Relaxed surfaces of W4Sc2SbSr (Cmcm)

Miller indices refer to the conventional cell with roughly a = 4.5 Å, b = 34.5 Å, c = 4.5 Å. A slab's termination, or an adsorbate's site, needn't be the most stable one. Unless it was free, the lattice is the bulk crystal's, which may come from another functional.

A (010) slab (2 Sb, 4 Sc, 2 Sr and 8 W atoms), relaxed in r2SCAN:
16
Lattice="4.5253 0 0 0 4.5202 0 0 0 29.8108" pbc="T T F"
Sr 1.131 0 7.737
Sb 3.394 2.26 8.597
Sc 3.394 0 10.794
Sc 1.131 2.26 10.799
W 1.131 0 12.59
W 3.394 2.26 12.627
W 3.394 0 14.081
W 1.131 2.26 14.085
W 1.131 0 15.73
W 3.394 2.26 15.726
W 3.394 0 17.221
W 1.131 2.26 17.184
Sc 1.131 0 19.016
Sc 3.394 2.26 19.012
Sb 1.131 2.26 21.214
Sr 3.394 0 22.074

A (110) slab (6 Sb, 12 Sc, 6 Sr and 24 W atoms), relaxed in r2SCAN with the first 16 atoms held:
48
Lattice="4.5253 0 0 0 17.2634 0 0 0 28.3774" pbc="T T F"
Sr 3.394 9.824 12.181
Sc 1.131 12.891 12.586
W 3.394 14.671 12.821
W 1.131 16.153 13.017
W 3.394 0.519 13.232
W 1.131 2.001 13.428
Sc 3.394 3.781 13.663
Sr 1.131 6.848 14.068
Sb 1.131 10.379 14.534
Sc 3.394 12.599 14.827
W 1.131 14.416 15.067
W 3.394 15.861 15.258
W 1.131 0.219 15.472
W 3.394 1.664 15.663
Sc 1.131 3.481 15.903
Sb 3.394 5.701 16.196
Sr 3.394 10.676 7.507
Sc 1.131 13.792 7.977
W 3.394 15.427 8.441
W 1.131 16.761 8.677
W 3.394 1.083 8.888
W 1.131 2.435 9.027
Sc 3.394 4.158 9.064
Sr 1.131 7.396 9.322
Sb 1.131 11.109 9.931
Sc 3.394 13.212 10.293
W 1.131 14.98 10.601
W 3.394 16.438 10.807
W 1.131 0.817 11.027
W 3.394 2.274 11.216
Sc 1.131 4.103 11.379
Sb 3.394 6.325 11.549
Sr 3.394 9.275 16.857
Sc 1.131 12.25 17.072
W 3.394 14.041 17.272
W 1.131 15.525 17.481
W 3.394 17.183 17.701
W 1.131 1.402 17.873
Sc 3.394 3.187 18.158
Sr 1.131 6.12 19.036
Sb 1.131 10.111 19.189
Sc 3.394 12.028 19.45
W 1.131 13.934 19.454
W 3.394 15.251 19.605
W 1.131 16.857 19.813
W 3.394 0.925 20.01
Sc 1.131 2.644 20.551
Sb 3.394 4.377 20.865

A (151) slab (8 Sb, 16 Sc, 8 Sr and 32 W atoms), relaxed in r2SCAN:
64
Lattice="6.3961 0 0 1.59 18.8901 0 0 0 27.5023" pbc="T T F"
W 0.796 2.316 7.976
W 3.989 2.327 7.975
Sc 4.014 18.801 8.143
Sc 7.151 18.801 8.144
Sr 5.583 15.405 8.282
Sb 2.385 16.358 8.698
W 0.789 4.498 9.309
W 4.001 4.519 9.304
Sb 2.389 10.074 9.928
W 2.393 2.425 9.983
W 5.592 2.417 9.983
Sr 5.587 10.891 10.198
W 0.796 0.339 10.538
W 3.992 0.356 10.536
Sc 0.808 7.487 10.533
Sc 3.977 7.488 10.538
Sr 2.387 13.402 11.084
W 2.391 5.244 11.239
W 5.595 5.219 11.219
Sc 4.019 16.921 11.2
Sc 7.147 16.923 11.201
Sb 5.584 14.146 11.397
W 0.794 3.16 12.077
W 3.994 3.17 12.076
W 2.389 0.953 12.662
W 5.598 0.955 12.662
Sb 5.59 8.804 12.879
Sr 2.392 9.558 13.259
W 2.387 17.789 13.389
W 5.583 17.832 13.409
Sc 0.793 6.124 13.464
Sc 3.994 6.125 13.466
Sc 3.985 15.472 14.036
Sc 7.185 15.473 14.038
W 2.395 3.765 14.094
W 5.592 3.809 14.114
Sr 5.587 12.039 14.243
Sb 2.388 12.793 14.623
W 0.791 1.753 14.84
W 4 1.754 14.84
W 3.985 18.427 15.426
W 7.184 18.437 15.426
Sb 2.395 7.452 16.106
Sc 0.831 4.674 16.302
Sc 3.959 4.676 16.302
W 2.384 16.378 16.283
W 5.587 16.353 16.264
Sr 5.592 8.195 16.419
W 2.397 2.351 16.966
W 5.593 2.368 16.964
Sc 4.002 14.109 16.964
Sc 7.17 14.11 16.969
Sr 2.392 10.706 17.304
W 0.797 0.29 17.519
W 3.996 0.282 17.52
Sb 5.589 11.523 17.574
W 3.978 17.078 18.199
W 7.19 17.1 18.193
Sb 5.594 5.239 18.804
Sr 2.396 6.192 19.221
Sc 0.828 2.796 19.358
Sc 3.965 2.796 19.359
W 2.399 0.38 19.527
W 5.593 0.391 19.527

A (131) slab (8 Sb, 16 Sc, 8 Sr and 32 W atoms), relaxed in r2SCAN:
64
Lattice="6.3961 0 0 -1.6045 17.7743 0 0 0 27.4283" pbc="T T F"
W -0.812 17.544 7.923
W 2.396 17.57 7.923
Sb 5.594 7.987 8.448
Sr 2.395 8.931 8.541
Sc 0.828 15.193 8.666
Sc 3.955 15.189 8.669
W 0.799 2.262 8.771
W 3.995 2.278 8.778
Sr -0.803 11.432 9.291
Sb 2.394 12.404 9.301
Sc 4.014 5.514 9.45
Sc 0.781 5.509 9.45
W 2.392 0.383 9.82
W 5.6 0.389 9.821
W 2.399 3.369 10.489
W 5.593 3.395 10.513
W -0.807 16.223 10.78
W 2.394 16.276 10.803
Sb 2.396 7.231 11.504
W 0.797 1.517 11.748
W 3.996 1.517 11.75
Sc 0.817 14.036 11.691
Sc 3.971 14.034 11.69
Sr 5.595 8.022 11.8
Sr 2.394 10.681 12.426
Sc 0.811 4.649 12.545
Sc 3.982 4.653 12.544
Sb -0.804 11.467 12.659
W 0.793 17.2 12.736
W 3.993 17.203 12.737
W 2.397 2.505 13.645
W 5.597 2.47 13.644
W -0.806 15.304 13.784
W 2.395 15.269 13.784
W 0.799 0.571 14.692
W 3.998 0.575 14.693
Sb 5.596 6.307 14.769
Sc 0.81 13.121 14.885
Sc 3.981 13.126 14.883
Sr 2.398 7.093 15.002
Sr -0.803 9.753 15.629
Sc 0.82 3.74 15.738
Sc 3.975 3.739 15.737
W 0.796 16.257 15.679
W 3.994 16.258 15.681
Sb 2.396 10.544 15.924
W 2.398 1.498 16.625
W 5.598 1.551 16.649
W -0.801 14.38 16.916
W 2.393 14.405 16.939
W -0.809 17.385 17.608
W 2.399 17.392 17.608
Sc 0.778 12.261 17.979
Sc 4.011 12.265 17.978
Sb 2.398 5.37 18.127
Sr 5.595 6.342 18.137
W 0.797 15.496 18.65
W 3.993 15.512 18.657
Sc 0.837 2.585 18.76
Sc 3.964 2.581 18.762
Sr 2.397 8.843 18.888
Sb -0.802 9.788 18.981
W 2.396 0.205 19.505
W 5.603 0.231 19.506

A (041) slab (6 Sb, 12 Sc, 6 Sr and 24 W atoms), relaxed in r2SCAN:
48
Lattice="4.5202 0 0 -2.2601 19.3605 0 0 0 29.2419" pbc="T T F"
Sc 0 2.378 7.617
Sb 0 5.263 8.565
W 2.26 1.081 8.734
W 2.26 19.355 9.491
Sc 2.26 3.851 9.578
Sr 2.26 7.523 9.845
W 0 17.974 10.283
W 0 2.426 10.525
Sr 0 11.308 10.829
W 2.26 16.834 10.906
W 2.26 1.156 11.315
Sc 0 5.119 11.615
Sc 0 15.203 11.605
W 2.26 19.073 12.158
Sb 0 8.208 12.376
W 2.26 3.578 12.48
Sb 2.26 13.211 12.498
W 0 17.757 12.905
W 0 2.284 13.238
Sc 2.26 6.263 13.516
Sc 2.26 16.189 13.745
W 2.26 0.84 14.084
Sr 2.26 10.04 14.169
W 0 4.666 14.439
W 2.26 18.925 14.802
Sr 0 13.552 15.073
W 2.26 3.391 15.158
Sc 0 7.402 15.497
Sc 0 17.328 15.726
W 0 1.947 16.004
W 2.26 5.834 16.336
Sb 0 10.38 16.744
W 2.26 0.652 16.761
Sb 2.26 15.383 16.866
W 0 4.518 17.084
Sc 2.26 8.388 17.637
Sc 2.26 18.473 17.627
W 2.26 3.075 17.927
W 0 6.757 18.336
Sr 2.26 12.283 18.413
W 0 1.805 18.717
W 2.26 5.617 18.958
Sr 0 16.069 19.397
Sc 2.26 0.38 19.664
W 0 4.237 19.751
W 2.26 3.15 20.508
Sb 2.26 18.329 20.676
Sc 0 1.853 21.624

A (021) slab (6 Sb, 12 Sc, 6 Sr and 24 W atoms), relaxed in r2SCAN:
48
Lattice="4.5202 0 0 -2.2601 17.7029 0 0 0 29.5825" pbc="T T F"
Sb 0 4.334 7.507
Sc 2.26 2.688 8.09
W 0 1.11 8.887
Sr 2.26 6.195 9.169
W 0 17.542 9.295
W 2.26 16.003 9.725
W 0 14.687 10.051
Sc 2.26 12.985 10.31
Sc 0 3.588 10.39
W 2.26 1.904 10.943
Sr 0 9.883 10.977
W 0 0.463 11.346
Sb 0 6.393 11.813
W 0 16.566 11.811
W 2.26 15.153 12.202
Sc 2.26 4.265 12.565
Sc 0 13.379 12.619
W 0 2.488 13.105
Sb 2.26 11.216 13.092
W 2.26 1.08 13.503
Sr 2.26 7.82 13.93
W 2.26 17.182 13.96
W 0 15.711 14.353
Sc 0 4.877 14.741
Sc 2.26 13.983 14.841
W 2.26 3.149 15.229
W 0 1.677 15.623
Sr 0 11.039 15.652
W 2.26 0.077 16.079
Sb 0 7.643 16.491
W 2.26 16.372 16.478
Sc 2.26 5.481 16.964
Sc 0 14.594 17.017
W 0 3.707 17.38
W 2.26 2.294 17.771
Sb 2.26 12.467 17.769
W 0 0.694 18.236
Sr 2.26 8.977 18.606
W 0 16.956 18.639
Sc 2.26 15.272 19.192
Sc 0 5.875 19.272
W 2.26 4.173 19.532
W 0 2.857 19.857
W 2.26 1.317 20.287
Sr 0 12.665 20.414
W 0 0.047 20.695
Sc 0 16.172 21.493
Sb 2.26 14.526 22.076

A (130) slab (6 Sb, 12 Sc, 6 Sr and 24 W atoms), relaxed in r2SCAN with the first 21 atoms held:
48
Lattice="4.5253 0 0 0 18.4089 0 0 0 29.7585" pbc="T T F"
W 3.394 3.78 12.154
W 3.394 17.087 12.564
Sc 1.131 5.484 12.829
W 1.131 0.069 13.114
Sb 1.131 12.508 13.18
W 3.394 1.596 13.72
Sb 3.394 7.566 13.654
Sc 3.394 14.59 14.005
W 1.131 2.986 14.27
W 1.131 16.294 14.68
Sc 3.394 4.656 14.932
Sr 3.394 10.878 14.966
W 3.394 17.649 15.217
W 1.131 0.76 15.819
Sr 1.131 7.531 16.071
Sc 1.131 13.753 16.105
W 3.394 2.115 16.356
W 3.394 15.423 16.766
Sc 1.131 3.819 17.031
W 1.131 16.813 17.317
Sb 1.131 10.843 17.383
Sc 1.131 17.524 7.563
W 3.394 0.561 8.471
Sb 1.131 14.835 8.951
W 1.131 1.757 9.056
W 3.394 3.233 9.625
Sc 3.394 16.377 9.732
W 1.131 4.493 10.117
W 1.131 17.916 10.443
Sc 3.394 6.157 10.576
Sr 3.394 12.824 10.574
W 3.394 0.879 11.031
W 1.131 2.416 11.652
Sr 1.131 9.152 11.711
Sc 1.131 15.43 11.945
W 3.394 18.35 17.923
Sb 3.394 5.844 18.002
Sc 3.394 13.02 18.302
W 1.131 1.329 18.451
W 1.131 14.784 18.844
Sc 3.394 2.941 19.169
Sr 3.394 9.12 19.176
W 3.394 16.01 19.325
W 1.131 17.514 19.901
W 3.394 0.331 20.421
Sr 1.131 5.402 20.649
Sc 1.131 1.811 21.385
Sb 3.394 3.387 22.116

A (001) slab (6 Sb, 12 Sc, 6 Sr and 24 W atoms), relaxed in r2SCAN:
48
Lattice="4.5202 0 0 -2.2601 17.1148 0 0 0 26.7132" pbc="T T F"
Sc 0 3.698 7.528
Sr 2.26 7.476 7.507
Sc 0 12.969 7.649
Sb 2.26 10.978 7.651
W 0 0.612 7.834
W 2.26 1.969 7.757
W 2.26 14.8 7.88
W 0 16.119 7.885
Sb 0 6.4 9.602
Sc 2.26 4.052 9.782
W 0 2.185 9.932
Sr 0 10.023 9.921
W 2.26 0.71 9.992
W 2.26 16.159 10.037
Sc 2.26 12.878 10.058
W 0 14.655 10.076
W 2.26 2.31 12.146
Sc 0 4.107 12.066
Sr 2.26 7.219 12.051
W 0 0.791 12.227
W 2.26 14.781 12.327
W 0 16.238 12.281
Sb 2.26 10.727 12.354
Sc 0 12.949 12.372
Sc 2.26 4.165 14.341
W 2.26 0.877 14.433
W 0 2.334 14.386
Sb 0 6.388 14.36
W 2.26 16.323 14.486
Sc 2.26 13.008 14.647
W 0 14.804 14.568
Sr 0 9.896 14.662
W 2.26 2.46 16.637
W 0 0.956 16.676
Sc 0 4.237 16.655
W 0 16.405 16.721
Sr 2.26 7.092 16.792
W 2.26 14.929 16.781
Sc 0 13.063 16.931
Sb 2.26 10.715 17.111
W 2.26 0.996 18.828
W 0 2.315 18.833
W 2.26 16.503 18.88
W 0 15.146 18.956
Sc 2.26 4.146 19.064
Sb 0 6.137 19.062
Sr 0 9.638 19.206
Sc 2.26 13.417 19.185

A (141) slab (14 Sb, 28 Sc, 14 Sr and 56 W atoms), relaxed in r2SCAN with the first 48 atoms held:
112
Lattice="6.3961 0 0 -0.0145 36.5418 0 0 0 27.507" pbc="T T F"
Sc 0.79 15.262 11.566
Sc 3.988 15.258 11.565
W 2.387 20.44 11.794
W 5.585 20.436 11.793
Sr 5.588 11.801 11.98
Sb 3.984 26.176 12.231
W 0.782 35.211 12.194
W 3.98 35.25 12.208
W 2.394 3.53 12.303
W 5.592 3.57 12.318
Sb 2.39 12.605 12.28
Sr 0.786 26.98 12.531
W 0.79 18.345 12.718
W 3.988 18.341 12.717
Sc 2.387 23.522 12.946
Sc 5.585 23.518 12.945
Sc 2.383 32.97 13.063
Sc 5.581 32.973 13.064
W 0.797 1.609 13.292
W 3.995 1.605 13.291
Sr 3.984 29.512 13.478
Sb 2.394 7.345 13.729
W 2.39 16.42 13.706
W 5.588 16.381 13.691
W 0.79 21.242 13.801
W 3.988 21.281 13.816
Sb 0.786 30.316 13.778
Sr 5.592 8.149 14.029
W 2.383 36.052 14.215
W 5.581 36.056 14.216
Sc 0.797 4.692 14.444
Sc 3.995 4.688 14.443
Sc 0.793 14.139 14.561
Sc 3.991 14.143 14.562
W 2.39 19.316 14.789
W 5.588 19.32 14.79
Sr 2.394 10.682 14.976
Sb 0.79 25.056 15.227
W 0.786 34.131 15.204
W 3.984 34.092 15.189
W 5.596 2.411 15.299
W 2.398 2.45 15.313
Sb 5.592 11.485 15.276
Sr 3.988 25.86 15.527
W 0.793 17.221 15.713
W 3.991 17.225 15.714
Sc 2.39 22.399 15.941
Sc 5.588 22.403 15.942
W 2.384 19.136 7.855
W 5.585 19.131 7.857
Sc 0.82 16.758 8.331
Sc 3.955 16.758 8.333
Sr 2.388 13.39 8.917
W 2.385 21.482 8.938
W 5.588 21.47 8.945
Sb 5.587 14.381 9.158
Sb 0.785 27.224 9.208
W 0.781 0.15 9.382
W 4.006 0.189 9.382
Sr 3.983 28.148 9.415
W 0.787 19.476 9.835
W 3.986 19.47 9.838
Sc 2.372 24.649 9.958
Sc 5.598 24.649 9.955
Sc 2.411 34.294 10.021
Sc 5.55 34.295 10.022
W 0.819 2.565 10.43
W 3.972 2.598 10.449
Sr 0.784 30.584 10.412
Sb 3.982 31.533 10.509
Sb 5.589 8.357 10.708
W 2.387 17.484 10.661
W 5.586 17.478 10.664
W 0.786 22.43 10.782
W 3.988 22.402 10.756
Sr 2.391 9.223 10.98
W 2.392 0.628 11.318
W 5.597 0.644 11.321
Sc 0.78 5.765 11.448
Sc 4.006 5.77 11.458
Sc 5.57 31.891 16.049
Sc 2.4 31.897 16.059
W 0.802 0.491 16.189
W 3.994 0.476 16.186
Sr 0.789 28.438 16.527
W 2.394 15.232 16.725
W 5.588 15.259 16.751
W 0.793 20.178 16.846
W 3.99 20.183 16.843
Sb 3.987 29.304 16.799
Sb 5.594 6.129 16.998
Sr 2.396 7.077 17.095
W 2.361 35.096 17.077
W 5.604 35.063 17.058
Sc 0.769 3.368 17.486
Sc 4.026 3.366 17.485
Sc 0.808 13.012 17.549
Sc 3.978 13.013 17.552
W 2.392 18.186 17.672
W 5.59 18.192 17.669
W 5.584 0.931 18.125
W 2.414 0.969 18.125
Sr 5.593 9.514 18.092
Sb 2.394 10.438 18.299
Sb 3.989 23.28 18.349
W 0.795 16.18 18.569
W 3.988 16.191 18.561
Sr 0.792 24.271 18.59
Sc 2.36 20.904 19.176
Sc 5.621 20.903 19.174
W 3.991 18.53 19.65
W 0.796 18.526 19.652
